Relaxed structures from a DFT study of the fcc Ir(111) / 7 atomic planes of bcc Mo(110) / fcc Ir(111) junction

They can include metastable forms and reference structures, such as a clean host or a free molecule. Learned potentials proposed many of the starting structures, and made any amorphous part.

The stack (Ir149Mo98), relaxed in r2SCAN under constraints:
247
Lattice="8.1663 0 0 1.4116 11.8504 0 0 0 49" pbc="T T F"
Ir 2.721 1.591 6.5
Ir 5.443 1.591 6.5
Ir 8.165 1.591 6.5
Ir 1.37 3.961 6.5
Ir 4.092 3.961 6.5
Ir 6.814 3.961 6.5
Ir 2.741 6.331 6.5
Ir 5.463 6.331 6.5
Ir 8.185 6.331 6.5
Ir 1.39 8.701 6.5
Ir 4.112 8.701 6.5
Ir 6.834 8.701 6.5
Ir 2.761 11.071 6.5
Ir 5.483 11.071 6.5
Ir 8.205 11.071 6.5
Ir 1.358 0.798 8.715
Ir 4.08 0.798 8.715
Ir 6.802 0.798 8.715
Ir 2.729 3.168 8.715
Ir 5.451 3.168 8.715
Ir 8.173 3.168 8.715
Ir 1.378 5.539 8.715
Ir 4.1 5.539 8.715
Ir 6.822 5.539 8.715
Ir 2.749 7.909 8.715
Ir 5.471 7.909 8.715
Ir 8.193 7.909 8.715
Ir 1.398 10.279 8.715
Ir 4.12 10.279 8.715
Ir 6.842 10.279 8.715
Ir 2.708 0 10.913
Ir 8.158 0.002 10.902
Ir 1.36 2.378 10.896
Ir 4.078 2.375 10.903
Ir 6.793 2.375 10.895
Ir 8.184 4.748 10.899
Ir 2.745 4.757 10.899
Ir 5.467 4.754 10.903
Ir 1.401 7.117 10.915
Ir 4.123 7.124 10.916
Ir 6.851 7.124 10.91
Ir 2.764 9.484 10.924
Ir 5.478 9.486 10.917
Ir 8.211 9.488 10.912
Ir 6.832 11.848 10.901
Ir 2.705 1.584 13.124
Ir 5.42 1.551 13.106
Ir 8.141 1.581 13.081
Ir 6.82 3.93 13.112
Ir 1.388 3.958 13.08
Ir 4.116 3.967 13.103
Ir 2.787 6.329 13.136
Ir 5.509 6.348 13.126
Ir 8.213 6.316 13.127
Ir 1.396 8.694 13.143
Ir 6.842 8.714 13.131
Ir 2.749 11.071 13.148
Ir 5.474 11.054 13.15
Ir 8.186 11.072 13.107
Ir 4.133 8.695 13.165
Ir 1.287 0.85 15.318
Ir 5.407 3.092 15.304
Ir 2.74 3.221 15.282
Ir 8.196 3.198 15.309
Ir 4.222 5.53 15.338
Ir 1.385 10.284 15.34
Ir 3.957 0.744 15.418
Ir 6.761 0.832 15.395
Ir 1.445 5.546 15.416
Ir 6.904 5.463 15.377
Ir 5.591 7.886 15.427
Ir 8.264 7.864 15.36
Ir 6.867 10.295 15.438
Ir 2.766 7.889 15.47
Ir 4.055 10.235 15.479
Mo 7.895 1.954 17.591
Mo 8.573 4.574 17.616
Mo 8.385 11.272 17.621
Mo 1.892 0.304 17.705
Mo 5 1.318 17.654
Mo 2.67 2.834 17.734
Mo 5.681 3.865 17.677
Mo 3.348 5.385 17.665
Mo 6.462 6.371 17.726
Mo 1.333 7.138 17.654
Mo 4.354 7.993 17.673
Mo 7.393 8.812 17.664
Mo 2.337 9.653 17.671
Mo 5.414 10.578 17.674
Mo 3.332 0.771 19.916
Mo 6.343 1.632 19.903
Mo 1.156 2.466 19.905
Mo 4.17 3.327 19.899
Mo 7.175 4.162 19.905
Mo 1.992 5.008 19.916
Mo 5.007 5.884 19.905
Mo 8.027 6.701 19.914
Mo 2.888 7.544 19.918
Mo 5.919 8.435 19.93
Mo 8.954 9.237 19.914
Mo 3.827 10.08 19.928
Mo 6.86 10.957 19.917
Mo 1.716 11.774 19.906
Mo 1.781 0.359 22.149
Mo 7.815 2.048 22.143
Mo 2.661 2.894 22.142
Mo 5.675 3.753 22.139
Mo 8.687 4.589 22.146
Mo 6.553 6.284 22.148
Mo 8.341 11.36 22.149
Mo 4.801 1.217 22.151
Mo 3.534 5.429 22.155
Mo 1.407 7.128 22.155
Mo 4.422 7.971 22.163
Mo 7.445 8.821 22.153
Mo 2.301 9.668 22.156
Mo 5.323 10.522 22.163
Mo 3.286 0.79 24.393
Mo 6.303 1.637 24.391
Mo 1.153 2.48 24.397
Mo 4.169 3.325 24.403
Mo 7.185 4.166 24.4
Mo 2.034 5.01 24.398
Mo 5.051 5.854 24.404
Mo 8.067 6.699 24.401
Mo 2.915 7.545 24.396
Mo 5.936 8.393 24.396
Mo 8.954 9.241 24.396
Mo 3.806 10.094 24.392
Mo 6.828 10.941 24.389
Mo 1.679 11.791 24.392
Mo 1.779 0.378 26.633
Mo 4.8 1.208 26.639
Mo 7.817 2.063 26.647
Mo 1.403 7.113 26.645
Mo 4.421 7.973 26.642
Mo 7.443 8.811 26.633
Mo 2.292 9.667 26.617
Mo 5.316 10.517 26.625
Mo 8.339 11.369 26.619
Mo 2.666 2.917 26.656
Mo 5.682 3.738 26.657
Mo 8.694 4.587 26.669
Mo 3.541 5.44 26.659
Mo 6.556 6.265 26.654
Mo 8.927 9.247 28.844
Mo 3.793 10.124 28.84
Mo 6.825 10.921 28.847
Mo 1.696 11.787 28.847
Mo 3.319 0.805 28.858
Mo 6.346 1.611 28.883
Mo 1.196 2.505 28.921
Mo 4.209 3.326 28.896
Mo 5.033 5.847 28.889
Mo 8.032 6.678 28.91
Mo 2.874 7.574 28.873
Mo 5.898 8.38 28.852
Mo 7.217 4.155 28.953
Mo 2.018 5.028 28.956
Mo 1.865 0.397 31.1
Mo 4.845 1.079 31.12
Mo 7.979 2.018 31.101
Mo 3.52 5.576 31.124
Mo 6.422 6.209 31.149
Mo 1.239 7.155 31.101
Mo 4.347 8.085 31.073
Mo 7.351 8.797 31.083
Mo 2.238 9.711 31.087
Mo 5.288 10.506 31.057
Mo 8.372 11.324 31.086
Mo 2.827 2.987 31.152
Mo 5.77 3.596 31.172
Mo 0.569 4.581 31.457
Ir 1.731 2.275 33.339
Ir 7.465 6.993 33.338
Ir 6.043 9.358 33.335
Ir 8.753 9.368 33.263
Ir 1.865 11.738 33.265
Ir 4.658 11.784 33.332
Ir 7.222 2.346 33.438
Ir 4.534 2.374 33.353
Ir 3.118 4.594 33.416
Ir 2.001 6.989 33.442
Ir 4.68 6.96 33.362
Ir 3.366 9.365 33.367
Ir 7.335 11.78 33.389
Ir 5.988 4.726 33.456
Ir 1.84 0.703 35.592
Ir 4.554 0.731 35.621
Ir 7.282 0.71 35.583
Ir 0.476 3.091 35.593
Ir 3.179 3.062 35.623
Ir 5.929 3.105 35.641
Ir 1.854 5.431 35.598
Ir 4.584 5.425 35.625
Ir 7.362 5.446 35.61
Ir 3.297 7.838 35.619
Ir 6.001 7.805 35.599
Ir 8.739 7.812 35.593
Ir 1.908 10.197 35.579
Ir 4.623 10.211 35.611
Ir 7.344 10.177 35.582
Ir 0.485 1.499 37.814
Ir 3.2 1.496 37.827
Ir 5.94 1.503 37.823
Ir 1.851 3.872 37.826
Ir 4.57 3.873 37.834
Ir 7.307 3.875 37.832
Ir 3.236 6.243 37.823
Ir 5.969 6.241 37.822
Ir 8.688 6.247 37.825
Ir 1.905 8.616 37.817
Ir 4.634 8.618 37.822
Ir 7.346 8.608 37.813
Ir 3.258 10.979 37.816
Ir 5.996 10.984 37.814
Ir 8.706 10.975 37.81
Ir 1.859 2.293 40.012
Ir 4.581 2.293 40.012
Ir 7.303 2.293 40.012
Ir 3.23 4.663 40.012
Ir 5.952 4.663 40.012
Ir 8.675 4.663 40.012
Ir 1.879 7.034 40.012
Ir 4.602 7.034 40.012
Ir 7.324 7.034 40.012
Ir 3.251 9.404 40.012
Ir 5.973 9.404 40.012
Ir 8.695 9.404 40.012
Ir 1.9 11.774 40.012
Ir 4.622 11.774 40.012
Ir 7.344 11.774 40.012
Ir 1.851 0.715 42.228
Ir 4.573 0.715 42.228
Ir 7.295 0.715 42.228
Ir 0.5 3.086 42.228
Ir 3.222 3.086 42.228
Ir 5.944 3.086 42.228
Ir 1.871 5.456 42.228
Ir 4.593 5.456 42.228
Ir 7.315 5.456 42.228
Ir 3.242 7.826 42.228
Ir 5.964 7.826 42.228
Ir 8.686 7.826 42.228
Ir 1.891 10.196 42.228
Ir 4.613 10.196 42.228
Ir 7.335 10.196 42.228

One of the parted halves (Ir75Mo98), relaxed in r2SCAN with the first 30 atoms held:
173
Lattice="8.1663 0 0 1.4116 11.8504 0 0 0 49" pbc="T T F"
Ir 2.721 1.591 6.5
Ir 5.443 1.591 6.5
Ir 8.165 1.591 6.5
Ir 1.37 3.961 6.5
Ir 4.092 3.961 6.5
Ir 6.814 3.961 6.5
Ir 2.741 6.331 6.5
Ir 5.463 6.331 6.5
Ir 8.185 6.331 6.5
Ir 1.39 8.701 6.5
Ir 4.112 8.701 6.5
Ir 6.834 8.701 6.5
Ir 2.761 11.071 6.5
Ir 5.483 11.071 6.5
Ir 8.205 11.071 6.5
Ir 1.358 0.798 8.715
Ir 4.08 0.798 8.715
Ir 6.802 0.798 8.715
Ir 2.729 3.168 8.715
Ir 5.451 3.168 8.715
Ir 8.173 3.168 8.715
Ir 1.378 5.539 8.715
Ir 4.1 5.539 8.715
Ir 6.822 5.539 8.715
Ir 2.749 7.909 8.715
Ir 5.471 7.909 8.715
Ir 8.193 7.909 8.715
Ir 1.398 10.279 8.715
Ir 4.12 10.279 8.715
Ir 6.842 10.279 8.715
Ir 0.005 0.007 10.91
Ir 2.726 0.003 10.924
Ir 5.439 0.004 10.918
Ir 1.363 2.371 10.901
Ir 4.081 2.369 10.914
Ir 6.793 2.366 10.902
Ir 2.73 4.746 10.895
Ir 5.449 4.743 10.903
Ir 8.163 4.743 10.896
Ir 1.387 7.116 10.899
Ir 4.115 7.124 10.899
Ir 6.836 7.123 10.903
Ir 2.773 9.486 10.913
Ir 5.495 9.493 10.915
Ir 8.223 9.493 10.91
Ir 2.707 1.593 13.143
Ir 8.147 1.588 13.109
Ir 1.344 3.947 13.081
Ir 6.79 3.919 13.11
Ir 4.076 3.956 13.126
Ir 2.752 6.32 13.082
Ir 5.484 6.337 13.105
Ir 8.187 6.297 13.113
Ir 1.42 8.685 13.124
Ir 4.158 8.695 13.13
Ir 6.883 8.716 13.128
Ir 2.769 11.064 13.137
Ir 8.216 11.081 13.132
Ir 5.434 1.572 13.154
Ir 5.506 11.062 13.162
Ir 1.356 0.798 15.34
Ir 2.663 3.219 15.324
Ir 6.774 5.457 15.307
Ir 1.382 5.552 15.314
Ir 4.106 5.595 15.285
Ir 5.585 7.911 15.336
Ir 6.834 0.798 15.443
Ir 5.327 3.114 15.412
Ir 8.133 3.184 15.403
Ir 8.276 7.832 15.356
Ir 2.819 7.907 15.412
Ir 1.479 10.228 15.353
Ir 6.965 10.254 15.434
Ir 4.014 0.755 15.466
Ir 4.139 10.255 15.464
Mo 8.353 1.718 17.622
Mo 1.128 4.248 17.592
Mo 1.811 6.869 17.61
Mo 2.717 9.437 17.646
Mo 2.307 0.088 17.667
Mo 5.37 0.988 17.673
Mo 3.272 2.577 17.703
Mo 6.386 3.584 17.659
Mo 4.073 5.093 17.727
Mo 7.091 6.128 17.692
Mo 4.731 7.64 17.663
Mo 7.842 8.642 17.728
Mo 5.72 10.242 17.676
Mo 8.767 11.099 17.664
Mo 3.795 0.499 19.925
Mo 6.829 1.381 19.914
Mo 1.687 2.201 19.905
Mo 4.716 3.038 19.915
Mo 7.732 3.906 19.907
Mo 2.547 4.74 19.901
Mo 5.559 5.597 19.899
Mo 8.568 6.437 19.905
Mo 3.379 7.281 19.911
Mo 6.391 8.153 19.905
Mo 1.246 8.981 19.91
Mo 4.268 9.816 19.916
Mo 7.298 10.708 19.929
Mo 2.167 11.517 19.911
Mo 3.164 2.627 22.149
Mo 1.033 4.318 22.144
Mo 4.045 5.162 22.139
Mo 7.06 6.024 22.139
Mo 1.905 6.862 22.142
Mo 7.936 8.561 22.145
Mo 2.272 0.091 22.155
Mo 5.294 0.943 22.164
Mo 8.312 1.781 22.151
Mo 6.185 3.484 22.152
Mo 4.917 7.702 22.151
Mo 2.79 9.404 22.151
Mo 5.806 10.245 22.161
Mo 8.828 11.096 22.153
Mo 3.778 0.512 24.395
Mo 6.8 1.361 24.393
Mo 1.65 2.206 24.394
Mo 4.668 3.053 24.392
Mo 7.685 3.901 24.387
Mo 2.534 4.745 24.388
Mo 5.551 5.591 24.391
Mo 8.566 6.438 24.387
Mo 3.417 7.281 24.386
Mo 6.433 8.131 24.392
Mo 1.283 8.976 24.393
Mo 4.299 9.822 24.392
Mo 7.32 10.67 24.395
Mo 2.172 11.516 24.397
Mo 2.269 0.088 26.642
Mo 5.287 0.935 26.644
Mo 8.305 1.784 26.641
Mo 3.155 2.629 26.642
Mo 6.173 3.474 26.641
Mo 1.024 4.322 26.639
Mo 4.041 5.168 26.64
Mo 7.058 6.012 26.639
Mo 1.909 6.859 26.64
Mo 4.926 7.707 26.639
Mo 7.943 8.551 26.641
Mo 2.794 9.397 26.64
Mo 5.812 10.246 26.643
Mo 8.83 11.092 26.642
Mo 3.778 0.511 28.896
Mo 6.795 1.358 28.896
Mo 1.646 2.204 28.895
Mo 4.664 3.051 28.894
Mo 7.681 3.898 28.896
Mo 2.532 4.743 28.895
Mo 5.549 5.59 28.893
Mo 8.567 6.436 28.894
Mo 3.417 7.282 28.895
Mo 6.435 8.128 28.894
Mo 1.286 8.975 28.895
Mo 4.303 9.821 28.895
Mo 7.32 10.668 28.895
Mo 2.172 11.515 28.895
Mo 2.269 0.087 31.041
Mo 5.286 0.934 31.04
Mo 8.304 1.78 31.04
Mo 3.155 2.626 31.041
Mo 6.172 3.474 31.04
Mo 1.024 4.32 31.04
Mo 4.04 5.166 31.041
Mo 7.058 6.013 31.041
Mo 1.909 6.859 31.04
Mo 4.926 7.705 31.04
Mo 7.944 8.552 31.04
Mo 2.794 9.399 31.04
Mo 5.812 10.244 31.04
Mo 8.829 11.092 31.041

One of the parted halves (Ir75), relaxed in r2SCAN with the first 30 atoms held:
75
Lattice="8.1663 0 0 1.4116 11.8504 0 0 0 49" pbc="T T F"
Ir 0.664 0.412 40.077
Ir 3.387 0.412 40.077
Ir 6.109 0.412 40.077
Ir 2.036 2.782 40.077
Ir 4.758 2.782 40.077
Ir 7.48 2.782 40.077
Ir 0.685 5.152 40.077
Ir 3.407 5.152 40.077
Ir 6.129 5.152 40.077
Ir 2.056 7.522 40.077
Ir 4.778 7.522 40.077
Ir 7.5 7.522 40.077
Ir 3.427 9.892 40.077
Ir 6.149 9.892 40.077
Ir 8.871 9.892 40.077
Ir 0.673 1.99 42.292
Ir 3.395 1.99 42.292
Ir 6.117 1.99 42.292
Ir 2.044 4.36 42.292
Ir 4.766 4.36 42.292
Ir 7.488 4.36 42.292
Ir 3.415 6.73 42.292
Ir 6.137 6.73 42.292
Ir 8.859 6.73 42.292
Ir 2.064 9.1 42.292
Ir 4.786 9.1 42.292
Ir 7.508 9.1 42.292
Ir 3.435 11.47 42.292
Ir 6.158 11.47 42.292
Ir 8.88 11.47 42.292
Ir 0.661 0.417 33.495
Ir 3.384 0.417 33.496
Ir 6.105 0.418 33.496
Ir 2.032 2.787 33.495
Ir 4.755 2.787 33.496
Ir 7.477 2.788 33.495
Ir 0.682 5.158 33.495
Ir 3.404 5.157 33.496
Ir 6.125 5.157 33.496
Ir 2.052 7.528 33.495
Ir 4.775 7.527 33.496
Ir 7.495 7.527 33.496
Ir 3.423 9.897 33.496
Ir 6.145 9.898 33.497
Ir 8.867 9.897 33.496
Ir 0.669 1.994 35.66
Ir 3.391 1.994 35.66
Ir 6.113 1.994 35.66
Ir 2.039 4.364 35.661
Ir 4.762 4.364 35.661
Ir 7.484 4.364 35.66
Ir 3.41 6.734 35.661
Ir 6.133 6.734 35.661
Ir 8.855 6.734 35.66
Ir 2.06 9.104 35.66
Ir 4.781 9.104 35.661
Ir 7.504 9.104 35.661
Ir 3.431 11.474 35.661
Ir 6.153 11.475 35.661
Ir 8.875 11.474 35.66
Ir 2.028 1.203 37.873
Ir 4.75 1.203 37.874
Ir 7.472 1.203 37.873
Ir 0.677 3.573 37.874
Ir 3.399 3.573 37.873
Ir 6.121 3.573 37.874
Ir 2.048 5.942 37.874
Ir 4.77 5.943 37.874
Ir 7.492 5.943 37.873
Ir 3.419 8.313 37.874
Ir 6.141 8.313 37.874
Ir 8.863 8.313 37.874
Ir 2.068 10.683 37.874
Ir 4.79 10.683 37.874
Ir 7.512 10.683 37.874
